Relaxed point defects in Cs2PbO2 (P-1)

Each is one defect in a periodic cell, named by the atoms that it adds and removes. Nearby atoms may have rearranged, and its site needn't be the most stable one. Unless it was free, the lattice is the bulk crystal's, which may come from another functional.

Ag in place of one Pb atom (AgCs24O24Pb11, atomic moments summing to 0.8 μB), loosely relaxed in r2SCAN+rVV10:
60
Lattice="-0.2666 -6.2566 10.1535 -0.2585 7.7542 10.0654 -11.6926 6.9849 -0.0667" pbc="T T T"
Cs -10.786 7.489 1.748
O -8.526 6.545 3.368
O -1.264 0.186 3.828
Pb -6.694 6.252 4.367
Pb -2.858 -1.032 4.795
Cs -4.996 2.151 4.973
Cs -10.663 5.635 5.13
Cs -2.787 5.578 5.195
Pb -1.2 1.816 5.341
O -2.849 0.627 6.286
O -7.335 1.022 6.417
O -7.298 6.487 6.369
O -11.27 8.1 6.444
Cs -7.135 3.817 8.1
Cs -3.176 -3.296 8.2
Cs -10.963 10.661 8.167
Cs -5.106 0.267 8.26
Cs -9.131 7.192 8.397
Cs -5.263 7.194 8.467
Cs -9.128 0.103 8.669
Cs -1.369 0.149 8.741
Pb -7.046 10.734 8.727
Pb -11.025 3.746 8.819
Pb -3.185 3.751 8.83
O -8.615 9.765 9.744
O -4.763 2.761 9.822
O -0.906 -4.227 9.897
O -9.316 2.939 9.966
O -5.354 9.985 9.961
O -6.87 -1.462 10.128
O -1.516 2.926 10.058
O -10.824 5.517 10.216
O -2.98 5.55 10.168
O -11.382 12.665 10.318
O -3.609 -1.199 10.433
O -7.521 5.674 10.449
Cs -7.063 1.491 11.249
Pb -5.203 -2.213 11.369
Pb -9.128 4.692 11.408
Pb -1.297 4.75 11.396
Cs -3.136 8.304 11.416
Cs -10.922 8.337 11.479
Cs -7.09 8.215 11.816
Cs -9.081 11.751 11.877
Cs -1.327 -2.255 12.04
Cs -3.272 1.324 11.952
Cs -5.187 4.742 12.053
O -4.791 7.414 13.731
O -0.897 0.355 13.781
O -9.295 7.825 13.848
O -6.265 2.07 13.955
Pb -10.906 6.637 14.832
Cs -1.251 2.952 15.108
Cs -7.101 6.277 15.131
Cs -8.96 2.802 15.206
Pb -9.227 9.491 15.331
Ag -4.847 2.237 15.356
O -10.848 8.306 16.302
O -3.428 1.941 16.7
Cs -1.38 0.997 18.491

Na in place of one Pb atom (Cs24NaO24Pb11, charge -1), loosely relaxed in r2SCAN+rVV10:
60
Lattice="-0.2666 -6.2566 10.1535 -0.2585 7.7542 10.0654 -11.6926 6.9849 -0.0667" pbc="T T T"
Cs -10.775 7.497 1.742
Cs -8.752 4.02 1.908
O -8.545 6.67 3.486
O -1.315 0.15 3.828
Pb -6.827 5.999 4.651
Pb -2.937 -1.047 4.77
Cs -5.04 2.18 4.99
Cs -10.779 5.603 5.047
Cs -8.873 9.083 4.966
Pb -1.262 1.806 5.333
O -2.892 0.591 6.277
O -6.964 7.468 6.253
O -7.386 1.064 6.441
O -11.32 8.081 6.42
Cs -10.933 10.71 8.131
Cs -7.071 3.768 8.154
Cs -5.108 0.248 8.312
Cs -9.022 7.234 8.288
Cs -5.18 7.221 8.488
Cs -9.116 0.129 8.703
Cs -1.353 0.139 8.728
Pb -7.038 10.77 8.732
Pb -11.004 3.764 8.8
Pb -3.132 3.779 8.789
O -8.62 9.79 9.743
O -4.735 2.798 9.764
O -0.873 -4.205 9.898
O -9.294 2.946 9.947
O -5.358 9.955 9.921
O -1.453 2.944 9.989
O -6.846 -1.458 10.2
O -10.782 5.537 10.193
O -2.942 5.541 10.192
O -3.586 -1.242 10.412
O -7.492 5.684 10.394
O -11.324 12.654 10.366
Pb -5.153 -2.26 11.406
Pb -9.091 4.698 11.369
Pb -1.256 4.715 11.392
Cs -3.106 8.348 11.423
Cs -7.021 1.347 11.487
Cs -10.888 8.37 11.456
Cs -7.095 8.245 11.801
Cs -3.253 1.272 11.948
Cs -5.166 4.763 11.935
Cs -1.311 -2.208 12.062
O -0.899 0.415 13.724
O -4.848 7.414 13.693
O -5.519 0.867 13.77
O -9.318 7.886 13.865
Pb -10.964 6.665 14.802
Cs -7.193 6.364 15.143
Cs -1.405 2.916 15.171
Cs -3.339 -0.502 15.256
Pb -9.31 9.529 15.377
Na -5.35 2.166 15.566
O -10.887 8.28 16.334
O -3.494 1.932 16.712
Cs -3.415 4.45 18.239
Cs -1.405 0.969 18.436

Na in place of one Pb atom (Cs24NaO24Pb11, charge +1), loosely relaxed in r2SCAN+rVV10:
60
Lattice="-0.2666 -6.2566 10.1535 -0.2585 7.7542 10.0654 -11.6926 6.9849 -0.0667" pbc="T T T"
Cs -8.806 4.111 1.79
Cs -10.706 7.527 1.806
O -8.455 6.644 3.59
O -1.225 0.065 3.792
Pb -2.893 -1.121 4.699
Pb -6.8 5.936 4.72
Cs -5.002 2.097 4.951
Cs -10.79 5.51 5.1
Cs -3.064 5.595 5.077
Pb -1.225 1.723 5.294
O -2.875 0.511 6.204
O -6.762 7.577 6.237
O -7.416 0.974 6.268
O -11.248 8.032 6.384
Cs -7.054 3.618 8.128
Cs -10.973 10.703 8.15
Cs -3.018 -3.266 8.294
Cs -5.104 0.22 8.272
Cs -9.03 7.281 8.294
Cs -9.079 0.141 8.577
Cs -5.153 7.168 8.57
Cs -1.406 0.281 8.708
Pb -7.067 10.682 8.714
Pb -3.163 3.816 8.772
Pb -10.667 4.138 9.149
O -4.753 2.801 9.748
O -8.609 9.711 9.806
O -5.357 9.925 9.921
O -0.5 -4.128 9.951
O -1.502 3.041 10.009
O -6.902 -1.474 10.084
O -2.997 5.634 10.126
O -3.664 -1.267 10.349
O -11.049 5.907 10.319
O -11.387 12.795 10.259
O -8.801 3.71 10.596
O -7.867 4.891 10.565
Pb -1.302 4.854 11.344
Pb -5.242 -2.251 11.35
Cs -7.023 1.402 11.513
Cs -3.067 8.381 11.478
Cs -11.038 8.542 11.52
Cs -7.092 8.222 11.815
Cs -3.261 1.255 11.887
Cs -5.198 4.728 11.929
Na -9.476 5.587 11.879
Cs -1.427 -2.199 12.014
O -4.79 7.371 13.589
O -0.99 0.367 13.741
O -9.336 7.202 13.715
O -5.459 0.914 13.921
Pb -11.152 6.418 14.809
Pb -9.276 9.142 15.019
Cs -1.386 2.834 15.096
Cs -9.173 2.855 15.094
Cs -7.017 6.208 15.192
Pb -5.401 2.541 15.441
O -10.851 8.12 16.196
O -3.751 1.856 16.609
Cs -1.365 1.125 18.459

Na in place of one Pb atom (Cs24NaO24Pb11, charge +2, atomic moments summing to 0.8 μB), loosely relaxed in r2SCAN+rVV10:
60
Lattice="-0.2666 -6.2566 10.1535 -0.2585 7.7542 10.0654 -11.6926 6.9849 -0.0667" pbc="T T T"
Cs -8.803 4.112 1.783
Cs -10.697 7.506 1.797
O -8.463 6.638 3.599
O -1.208 0.104 3.797
Pb -2.875 -1.116 4.651
Pb -6.803 5.951 4.733
Cs -4.992 2.1 4.956
Cs -10.767 5.491 5.091
Cs -3.069 5.59 5.084
Pb -1.215 1.707 5.336
O -2.858 0.47 6.195
O -6.77 7.606 6.23
O -7.419 0.986 6.256
O -11.237 8.025 6.406
Cs -7.042 3.575 8.085
Cs -10.973 10.692 8.168
Cs -3.053 -3.251 8.267
Cs -5.106 0.206 8.275
Cs -9.023 7.293 8.278
Cs -9.077 0.085 8.558
Cs -5.166 7.165 8.578
Cs -1.428 0.278 8.748
Pb -7.049 10.676 8.717
Pb -3.158 3.811 8.767
Pb -10.699 4.119 9.179
O -4.768 2.807 9.727
O -8.597 9.698 9.797
O -0.543 -4.121 9.942
O -5.339 9.925 9.93
O -1.511 3.043 10.028
O -6.89 -1.48 10.091
O -3.001 5.63 10.113
O -11.036 5.9 10.303
O -11.395 12.799 10.257
O -3.645 -1.261 10.358
O -8.814 3.707 10.642
O -7.885 4.821 10.598
Pb -1.308 4.864 11.346
Pb -5.227 -2.246 11.355
Cs -3.055 8.395 11.441
Cs -7.005 1.358 11.506
Cs -11.04 8.573 11.529
Cs -7.069 8.305 11.837
Cs -3.273 1.273 11.898
Cs -5.175 4.735 11.924
Na -9.481 5.642 11.896
Cs -1.432 -2.191 12.042
O -4.777 7.368 13.572
O -0.994 0.351 13.726
O -9.344 7.19 13.729
O -5.472 0.93 13.929
Pb -11.164 6.432 14.822
Pb -9.282 9.151 15.006
Cs -1.4 2.83 15.073
Cs -9.172 2.873 15.08
Cs -7.002 6.2 15.201
Pb -5.403 2.559 15.439
O -10.863 8.143 16.184
O -3.762 1.858 16.603
Cs -1.373 1.101 18.426

Na in place of one Pb atom (Cs24NaO24Pb11, atomic moments summing to 0.8 μB), loosely relaxed in r2SCAN+rVV10:
60
Lattice="-0.2666 -6.2566 10.1535 -0.2585 7.7542 10.0654 -11.6926 6.9849 -0.0667" pbc="T T T"
Cs -10.771 7.508 1.744
O -8.532 6.635 3.476
O -1.312 0.147 3.832
Pb -6.83 5.984 4.594
Pb -2.935 -1.047 4.779
Cs -5.033 2.163 4.99
Cs -8.896 9.092 5.009
Cs -10.82 5.597 5.052
Pb -1.258 1.81 5.322
O -2.879 0.597 6.278
O -6.959 7.327 6.259
O -7.381 1.074 6.44
O -11.301 8.092 6.396
Cs -7.068 3.773 8.145
Cs -10.948 10.708 8.133
Cs -3.144 -3.276 8.227
Cs -5.1 0.246 8.292
Cs -9.047 7.222 8.317
Cs -5.19 7.192 8.562
Cs -9.116 0.125 8.697
Cs -1.343 0.15 8.716
Pb -7.033 10.757 8.73
Pb -10.984 3.756 8.806
Pb -3.151 3.775 8.794
O -8.621 9.783 9.73
O -4.749 2.794 9.78
O -0.858 -4.215 9.898
O -5.355 9.955 9.93
O -9.271 2.945 9.959
O -1.467 2.953 9.994
O -6.856 -1.461 10.179
O -10.762 5.531 10.196
O -2.956 5.552 10.186
O -3.594 -1.239 10.422
O -7.472 5.698 10.39
O -11.349 12.676 10.356
Pb -5.17 -2.254 11.402
Cs -6.985 1.368 11.428
Pb -9.067 4.704 11.37
Pb -1.272 4.728 11.394
Cs -10.901 8.364 11.463
Cs -3.1 8.362 11.453
Cs -7.104 8.257 11.822
Cs -3.23 1.273 11.924
Cs -9.051 11.746 11.919
Cs -1.294 -2.209 12.045
Cs -5.157 4.776 11.954
O -0.908 0.405 13.749
O -4.846 7.415 13.707
O -5.494 0.804 13.789
O -9.323 7.906 13.868
Pb -10.95 6.676 14.808
Cs -7.19 6.369 15.144
Cs -3.28 -0.593 15.223
Cs -1.388 2.895 15.165
Pb -9.301 9.537 15.381
Na -5.372 2.104 15.592
O -10.885 8.297 16.33
O -3.526 1.91 16.714
Cs -1.389 0.965 18.468

C in place of one O atom (CCs24O23Pb12, charge -2), loosely relaxed in r2SCAN+rVV10:
60
Lattice="-0.2666 -6.2566 10.1535 -0.2585 7.7542 10.0654 -11.6926 6.9849 -0.0667" pbc="T T T"
Cs -10.784 7.445 1.781
Cs -8.715 4.024 1.958
O -8.672 6.694 3.604
O -1.321 0.217 3.863
Pb -6.874 6.059 4.716
Pb -2.917 -1.001 4.845
Cs -5.1 2.213 5.061
Cs -10.785 5.564 5.097
Pb -1.254 1.868 5.358
O -2.895 0.669 6.32
O -11.301 8.118 6.427
O -7.497 1.057 6.462
Cs -10.827 10.678 8.103
Cs -7.125 3.569 8.214
Cs -5.139 0.137 8.333
Cs -8.992 7.168 8.296
Cs -1.262 0.036 8.618
Cs -9.141 0.059 8.731
Pb -3.044 3.769 8.708
Pb -11.012 3.675 8.825
Pb -7.105 10.684 8.809
Cs -5.221 6.809 8.985
O -4.649 2.753 9.624
O -8.671 9.629 9.848
O -0.89 -4.266 9.93
O -1.347 2.933 9.892
O -9.329 2.879 10.034
O -5.413 9.895 10.052
O -10.796 5.496 10.157
O -2.881 5.477 10.216
O -11.299 12.684 10.294
O -6.806 -1.484 10.379
O -3.555 -1.348 10.373
O -7.519 5.637 10.44
Pb -1.166 4.668 11.346
Cs -7.013 1.288 11.431
Pb -9.127 4.672 11.404
Cs -10.845 8.301 11.447
Pb -5.118 -2.306 11.486
Cs -3.098 8.357 11.494
Cs -2.969 1.174 11.601
Cs -7.114 8.214 11.925
Cs -1.315 -2.248 12.074
Cs -5.106 4.611 12.11
O -4.74 1.984 13.494
O -1.001 0.403 13.742
O -4.837 7.437 13.772
O -9.414 7.836 13.91
C -5.884 2.084 14.029
Pb -11.087 6.66 14.853
Cs -9.132 2.89 15.011
Cs -3.654 -0.391 15.13
Cs -1.834 2.839 15.099
Cs -7.215 6.308 15.189
Pb -9.43 9.509 15.388
Pb -5.89 2.485 16.37
O -11.041 8.296 16.357
O -3.884 1.749 16.965
Cs -1.486 0.953 18.441
Cs -3.48 4.394 18.377

C in place of one O atom (CCs24O23Pb12, atomic moments summing to 1 μB), loosely relaxed in r2SCAN+rVV10:
60
Lattice="-0.2666 -6.2566 10.1535 -0.2585 7.7542 10.0654 -11.6926 6.9849 -0.0667" pbc="T T T"
Cs -10.767 7.436 1.759
O -8.606 6.633 3.664
O -1.312 0.138 3.866
Pb -6.905 6.007 4.764
Pb -2.944 -1.028 4.855
Cs -5.082 2.171 5.052
Cs -10.865 5.553 5.108
Pb -1.253 1.832 5.312
O -2.879 0.661 6.308
O -11.279 8.123 6.383
O -7.477 1.066 6.487
Cs -10.899 10.675 8.114
Cs -7.095 3.618 8.179
Cs -3.143 -3.35 8.336
Cs -5.112 0.137 8.298
Cs -9.006 7.183 8.317
Cs -1.235 0.059 8.593
Cs -9.187 0.066 8.686
Pb -3.141 3.743 8.747
Pb -10.96 3.666 8.825
Pb -7.131 10.746 8.864
Cs -5.205 6.866 9.052
O -4.714 2.721 9.73
O -0.834 -4.283 9.932
O -1.408 2.936 9.877
O -8.681 9.673 9.858
O -9.262 2.881 10.03
O -5.419 9.89 9.998
O -10.743 5.502 10.147
O -2.938 5.481 10.214
O -6.858 -1.486 10.349
O -11.359 12.702 10.29
O -3.585 -1.368 10.378
O -7.486 5.67 10.397
Pb -1.217 4.671 11.338
Cs -7.032 1.283 11.354
Pb -9.076 4.691 11.383
Pb -5.139 -2.331 11.455
Cs -10.865 8.302 11.464
Cs -3.078 8.367 11.531
Cs -2.94 1.146 11.58
Cs -1.261 -2.229 12.043
Cs -7.128 8.232 11.953
Cs -9.066 11.763 11.992
Cs -5.107 4.651 12.095
O -4.784 1.872 13.523
O -1.004 0.388 13.788
O -4.841 7.421 13.759
O -9.416 7.889 13.917
C -5.864 2.054 14.063
Pb -11.052 6.703 14.886
Cs -9.231 2.906 15
Cs -1.678 2.847 15.113
Cs -3.462 -0.491 15.171
Cs -7.234 6.337 15.199
Pb -9.385 9.549 15.402
Pb -5.894 2.502 16.357
O -11.037 8.377 16.353
O -3.942 1.78 16.857
Cs -1.518 0.954 18.453

C in place of one O atom (CCs24O23Pb12, charge +2), loosely relaxed in r2SCAN+rVV10:
60
Lattice="-0.2666 -6.2566 10.1535 -0.2585 7.7542 10.0654 -11.6926 6.9849 -0.0667" pbc="T T T"
Cs -10.826 7.458 1.697
Pb -5.485 4.436 2.337
O -8.593 6.553 3.596
O -1.356 0.191 3.758
Pb -2.953 -1.078 4.672
Pb -7.162 5.771 4.931
Cs -5.053 2.073 5.134
Cs -2.856 5.453 5.129
Cs -10.98 5.565 5.081
Pb -1.313 1.775 5.337
O -6.746 7.66 6.06
O -2.873 0.459 6.289
O -11.314 8.092 6.388
O -7.399 0.965 6.514
Cs -10.854 10.681 8.175
Cs -5.142 0.31 8.317
Cs -7.115 3.62 8.265
Cs -8.938 7.369 8.271
Cs -5.209 7.031 8.482
Cs -1.232 0.143 8.634
Cs -9.162 0.177 8.738
Pb -3.168 3.662 8.793
Pb -11 3.766 8.769
O -0.965 -4.17 9.78
O -4.719 2.692 9.874
O -8.247 9.926 9.873
O -3.437 -1.702 10.037
O -1.472 2.904 10.012
O -9.357 2.974 10.029
O -2.995 5.538 10.054
O -10.791 5.591 10.11
O -7.505 5.767 10.248
O -11.439 12.703 10.212
C -4.307 -2.293 10.59
O -6.716 -1.142 10.634
Pb -9.086 4.827 11.311
Pb -1.336 4.761 11.307
Cs -3.157 8.413 11.427
Cs -10.908 8.308 11.456
Cs -7.169 1.588 11.63
Cs -3.24 1.137 11.821
Cs -5.178 4.871 11.876
Cs -7.149 8.221 11.951
Cs -9.306 11.767 11.953
Cs -1.136 -2.307 12.084
O -0.887 0.291 13.66
O -4.864 7.458 13.654
O -5.583 0.13 13.793
O -9.321 7.823 13.874
Pb -10.935 6.609 14.815
Cs -1.32 2.778 14.929
Pb -5.396 2.209 15.003
Cs -9.296 2.856 15.012
Cs -7.163 6.257 15.197
Pb -9.276 9.46 15.4
O -3.821 1.748 16.325
O -10.942 8.259 16.304
Cs -3.296 4.246 17.828
Cs -1.457 0.96 18.388
Pb -6.99 4.858 19.245

C in place of one O atom (CCs24O23Pb12, charge +4), loosely relaxed in r2SCAN+rVV10:
60
Lattice="-0.2666 -6.2566 10.1535 -0.2585 7.7542 10.0654 -11.6926 6.9849 -0.0667" pbc="T T T"
Cs -10.81 7.434 1.623
Pb -6.155 4.706 2.571
O -7.923 5.779 3.385
O -1.255 0.056 3.748
Pb -2.917 -1.156 4.643
Cs -4.977 2.043 5.072
Cs -10.808 5.535 5.061
Cs -2.723 5.479 5.208
Pb -1.281 1.669 5.288
Pb -6.803 5.915 5.296
O -6.802 7.997 5.844
O -2.837 0.382 6.258
O -11.262 8.026 6.341
O -7.313 0.885 6.528
Cs -11.074 10.711 8.093
Cs -8.994 7.401 8.247
Cs -5.099 0.287 8.27
Cs -7.133 3.583 8.275
Cs -5.215 7.08 8.501
Cs -1.214 0.143 8.593
Cs -9.193 0.212 8.712
Pb -3.279 3.606 8.759
Pb -11.014 3.779 8.795
O -1 -4.116 9.833
O -8.412 10.042 9.76
O -4.779 2.629 9.925
O -3.087 5.531 9.936
O -1.545 2.902 9.965
O -9.376 2.989 10.074
O -10.8 5.614 10.099
O -7.519 5.84 10.2
O -11.561 12.752 10.201
O -3.699 -1.843 10.602
O -6.845 -1.17 10.596
C -4.53 -2.619 10.719
Pb -1.475 4.772 11.25
Pb -9.073 4.892 11.291
Cs -3.049 8.309 11.445
Cs -10.961 8.223 11.462
Cs -7.117 1.734 11.565
Cs -5.209 4.934 11.842
Cs -3.172 1.244 11.892
Cs -7.129 8.268 11.946
Cs -9.645 11.566 11.895
Cs -1.006 -2.342 12.192
O -4.801 7.439 13.61
O -0.833 0.295 13.701
O -9.251 7.882 13.84
O -5.422 0.132 13.935
Pb -10.844 6.672 14.825
Pb -5.232 2.367 14.925
Cs -1.215 2.815 14.941
Cs -9.424 2.918 14.895
Cs -7.09 6.245 15.138
Pb -9.142 9.477 15.399
O -10.853 8.333 16.288
O -3.838 1.871 16.394
Cs -3.222 4.332 17.841
Cs -1.464 1.02 18.352
Pb -7.185 4.941 19.18

C in place of one O atom (CCs24O23Pb12, charge -1, atomic moments summing to 0.5 μB), loosely relaxed in r2SCAN+rVV10:
60
Lattice="-0.2666 -6.2566 10.1535 -0.2585 7.7542 10.0654 -11.6926 6.9849 -0.0667" pbc="T T T"
Cs -10.783 7.458 1.773
Cs -8.764 4.021 1.953
O -8.642 6.72 3.615
O -1.326 0.183 3.865
Pb -6.895 6.073 4.749
Pb -2.939 -1.013 4.852
Cs -5.114 2.188 5.06
Cs -10.814 5.574 5.094
Pb -1.273 1.856 5.332
O -2.901 0.67 6.315
O -11.304 8.137 6.403
O -7.498 1.07 6.481
Cs -10.874 10.693 8.112
Cs -7.102 3.601 8.209
Cs -3.159 -3.337 8.319
Cs -5.131 0.154 8.337
Cs -8.988 7.177 8.309
Cs -1.236 0.048 8.589
Cs -9.172 0.093 8.719
Pb -3.104 3.772 8.735
Pb -10.977 3.686 8.823
Pb -7.123 10.743 8.854
Cs -5.221 6.871 8.976
O -4.676 2.741 9.695
O -8.677 9.657 9.845
O -0.854 -4.267 9.919
O -1.373 2.956 9.87
O -9.293 2.89 10.033
O -5.417 9.893 10.005
O -10.761 5.508 10.16
O -2.92 5.492 10.224
O -11.327 12.708 10.294
O -6.839 -1.482 10.382
O -3.578 -1.366 10.373
O -7.487 5.655 10.426
Pb -1.191 4.681 11.337
Cs -7.048 1.261 11.445
Pb -9.092 4.686 11.394
Cs -10.853 8.305 11.445
Pb -5.127 -2.332 11.47
Cs -3.097 8.345 11.506
Cs -2.912 1.141 11.562
Cs -7.114 8.212 11.934
Cs -1.288 -2.243 12.053
Cs -5.093 4.555 12.125
O -4.701 1.761 13.509
O -1 0.373 13.754
O -4.845 7.427 13.763
O -9.419 7.878 13.908
C -5.799 1.816 14.098
Pb -11.064 6.677 14.861
Cs -9.234 2.921 15.035
Cs -1.77 2.823 15.077
Cs -3.565 -0.472 15.176
Cs -7.233 6.338 15.201
Pb -9.423 9.532 15.404
Pb -5.875 2.593 16.301
O -11.048 8.325 16.356
O -3.917 1.807 16.879
Cs -1.517 0.97 18.44

C in place of one O atom (CCs24O23Pb12, charge +1, atomic moments summing to 0.6 μB), loosely relaxed in r2SCAN+rVV10:
60
Lattice="-0.2666 -6.2566 10.1535 -0.2585 7.7542 10.0654 -11.6926 6.9849 -0.0667" pbc="T T T"
Cs -10.637 7.471 1.75
O -4.672 0.674 3.543
O -8.392 6.653 3.574
Pb -6.72 6.013 4.736
Pb -2.584 -1.114 5.123
Cs -10.497 5.462 5.139
Pb -1.18 1.633 5.183
Cs -5.007 2.531 5.557
O -6.736 7.658 6.23
O -11.265 7.991 6.322
O -2.82 0.73 6.358
O -7.332 1.049 6.467
Cs -10.902 10.676 8.136
Cs -3.121 -3.35 8.287
Cs -7.143 3.693 8.328
Cs -8.967 7.23 8.279
Cs -5.052 0.121 8.364
Cs -5.192 7.082 8.617
Cs -9.061 0.09 8.686
Cs -1.257 0.144 8.743
Pb -6.978 10.725 8.736
Pb -10.926 3.69 8.844
Pb -3.056 3.766 8.767
O -4.68 2.757 9.684
O -8.61 9.764 9.69
O -0.799 -4.29 9.928
O -1.406 2.957 10.013
O -5.318 9.893 9.971
O -9.268 2.889 10.095
O -2.906 5.557 10.147
O -6.807 -1.514 10.216
O -10.727 5.518 10.16
O -11.326 12.743 10.267
O -7.46 5.666 10.38
O -3.536 -1.325 10.451
Cs -2.927 8.433 11.176
Pb -5.127 -2.322 11.443
Pb -9.058 4.738 11.406
Pb -1.211 4.771 11.35
Cs -6.95 1.279 11.485
Cs -10.897 8.358 11.471
Cs -7.21 8.243 11.724
Cs -3.181 1.255 11.858
Cs -5.122 4.629 11.862
Cs -9.003 11.755 11.88
Cs -1.232 -2.172 12.039
C -4.433 7.294 13.626
O -0.881 0.431 13.739
O -5.4 0.984 13.918
O -9.304 7.839 13.868
Pb -10.947 6.675 14.828
Cs -9.137 2.891 15.099
Cs -1.339 2.905 15.104
Cs -3.219 -0.577 15.164
Cs -7.182 6.368 15.193
Pb -9.223 9.497 15.352
Pb -5.352 2.61 15.452
O -10.857 8.327 16.317
O -3.719 1.853 16.591
Cs -1.378 0.934 18.328

C in place of one O atom (CCs24O23Pb12, charge +3, atomic moments summing to 0.5 μB), loosely relaxed in r2SCAN+rVV10:
60
Lattice="-0.2666 -6.2566 10.1535 -0.2585 7.7542 10.0654 -11.6926 6.9849 -0.0667" pbc="T T T"
Cs -10.806 7.442 1.618
Pb -6.193 4.635 2.569
O -7.986 5.886 3.395
O -1.243 0.09 3.744
Pb -2.877 -1.158 4.649
Cs -10.79 5.549 5.042
Cs -4.953 2.048 5.06
Cs -2.75 5.458 5.186
Pb -1.257 1.692 5.295
Pb -6.88 5.913 5.283
O -6.775 7.997 5.88
O -2.811 0.394 6.256
O -11.243 8.031 6.348
O -7.318 0.958 6.491
Cs -10.972 10.702 8.132
Cs -5.113 0.246 8.286
Cs -7.118 3.583 8.285
Cs -8.95 7.431 8.278
Cs -5.216 7.113 8.483
Cs -1.231 0.133 8.61
Cs -9.163 0.192 8.682
Pb -3.262 3.594 8.75
Pb -10.993 3.776 8.788
O -0.958 -4.152 9.818
O -4.764 2.626 9.914
O -3.091 5.526 9.917
O -8.348 9.957 9.856
O -1.531 2.901 9.966
O -9.358 2.989 10.068
O -10.804 5.605 10.108
O -7.523 5.819 10.225
O -11.57 12.757 10.173
O -3.716 -1.812 10.464
O -6.876 -1.131 10.642
C -4.572 -2.555 10.774
Pb -1.476 4.779 11.233
Pb -9.084 4.879 11.309
Cs -3.089 8.365 11.438
Cs -10.939 8.23 11.456
Cs -7.108 1.694 11.581
Cs -5.211 4.927 11.84
Cs -9.635 11.591 11.844
Cs -3.217 1.16 11.863
Cs -7.108 8.287 11.939
Cs -1.109 -2.319 12.129
O -4.774 7.409 13.629
O -0.841 0.294 13.696
O -9.269 7.867 13.843
O -5.446 0.095 13.979
Pb -10.859 6.66 14.831
Pb -5.229 2.327 14.921
Cs -1.256 2.826 14.932
Cs -9.373 2.91 14.912
Cs -7.108 6.262 15.164
Pb -9.17 9.5 15.37
O -10.872 8.344 16.27
O -3.81 1.847 16.384
Cs -3.296 4.343 17.918
Cs -1.461 1.024 18.339
Pb -7.136 4.913 19.209

Li in place of one Pb atom (Cs24LiO24Pb11, charge -1), loosely relaxed in r2SCAN+rVV10:
60
Lattice="-0.2666 -6.2566 10.1535 -0.2585 7.7542 10.0654 -11.6926 6.9849 -0.0667" pbc="T T T"
Cs -10.764 7.514 1.749
Cs -8.761 4.036 1.91
O -8.512 6.689 3.524
O -1.302 0.174 3.82
Pb -6.79 6.007 4.682
Pb -2.918 -1.025 4.774
Cs -5.045 2.178 5.003
Cs -10.782 5.61 5.036
Pb -1.229 1.816 5.339
O -6.799 7.521 6.241
O -2.879 0.614 6.277
O -7.409 1.077 6.447
O -11.287 8.08 6.42
Cs -10.932 10.711 8.122
Cs -7.062 3.766 8.175
Cs -5.115 0.265 8.32
Cs -8.988 7.228 8.261
Cs -5.178 7.249 8.502
Cs -9.127 0.15 8.717
Cs -1.36 0.139 8.721
Pb -7.06 10.794 8.749
Pb -11.011 3.756 8.776
Pb -3.134 3.785 8.803
O -4.734 2.805 9.784
O -8.63 9.787 9.752
O -0.892 -4.219 9.856
O -9.307 2.945 9.944
O -5.367 9.979 9.924
O -1.447 2.953 9.995
O -6.856 -1.438 10.226
O -10.794 5.537 10.161
O -2.935 5.548 10.205
O -11.334 12.692 10.332
O -3.587 -1.238 10.385
O -7.51 5.687 10.405
Pb -5.147 -2.249 11.4
Pb -9.117 4.701 11.361
Pb -1.239 4.732 11.386
Cs -3.105 8.357 11.428
Cs -6.995 1.36 11.538
Cs -10.881 8.364 11.453
Cs -7.096 8.249 11.806
Cs -1.313 -2.213 12.031
Cs -3.256 1.29 11.961
Cs -5.166 4.772 11.965
O -0.905 0.408 13.707
O -4.836 7.43 13.698
O -5.478 0.929 13.881
O -9.324 7.891 13.873
Pb -10.972 6.67 14.797
Cs -9.02 2.852 15.142
Cs -3.32 -0.58 15.219
Cs -1.511 2.887 15.156
Cs -7.183 6.37 15.15
Pb -9.338 9.538 15.382
Li -5.283 1.797 15.603
O -10.921 8.284 16.334
O -3.692 1.86 16.58
Cs -3.48 4.408 18.184
Cs -1.465 0.972 18.403

Li in place of one Pb atom (Cs24LiO24Pb11, charge +1), loosely relaxed in r2SCAN+rVV10:
60
Lattice="-0.2666 -6.2566 10.1535 -0.2585 7.7542 10.0654 -11.6926 6.9849 -0.0667" pbc="T T T"
Cs -10.734 7.511 1.735
Cs -8.766 4.097 1.875
O -8.221 6.699 3.603
O -1.299 0.025 3.831
Pb -2.953 -1.12 4.798
Cs -2.939 5.385 4.88
Cs -5.08 2.098 4.997
Cs -10.759 5.597 5.04
Pb -6.688 6.17 4.956
Pb -1.287 1.735 5.269
O -2.895 0.548 6.267
O -7.005 7.79 6.332
O -7.443 1.071 6.44
O -11.333 8.069 6.371
Cs -10.955 10.698 8.127
Cs -7.044 3.677 8.153
Cs -3.129 -3.282 8.313
Cs -5.103 0.232 8.291
Cs -9.097 7.299 8.287
Cs -5.319 7.138 8.641
Cs -9.114 0.116 8.669
Cs -1.309 0.16 8.678
Pb -10.882 3.703 8.778
Pb -3.17 3.753 8.803
Pb -7.044 10.778 8.76
O -0.801 -4.281 9.811
O -4.737 2.756 9.828
O -8.626 9.84 9.794
O -9.196 2.909 10.021
O -1.468 2.965 10.003
O -5.34 9.953 9.953
O -10.715 5.497 10.148
O -6.814 -1.432 10.219
O -2.975 5.559 10.158
O -11.405 12.779 10.243
O -7.415 5.746 10.275
O -3.533 -1.32 10.364
Pb -8.985 4.76 11.325
Pb -5.132 -2.263 11.396
Pb -1.259 4.777 11.351
Cs -6.944 1.381 11.509
Cs -3.107 8.326 11.5
Cs -10.887 8.371 11.47
Cs -3.174 1.271 11.873
Cs -7.128 8.282 11.869
Cs -1.192 -2.242 11.976
Cs -5.139 4.768 12.001
O -0.937 0.385 13.72
O -4.842 7.367 13.703
O -9.37 7.899 13.885
O -4.999 1.377 14.446
Pb -10.989 6.692 14.834
Cs -1.524 2.839 15.05
Cs -9.306 2.919 15.073
Cs -7.23 6.36 15.158
Pb -9.352 9.559 15.374
O -4.193 1.643 15.692
Li -5.826 2.378 15.805
O -10.99 8.357 16.319
Cs -1.482 0.949 18.421
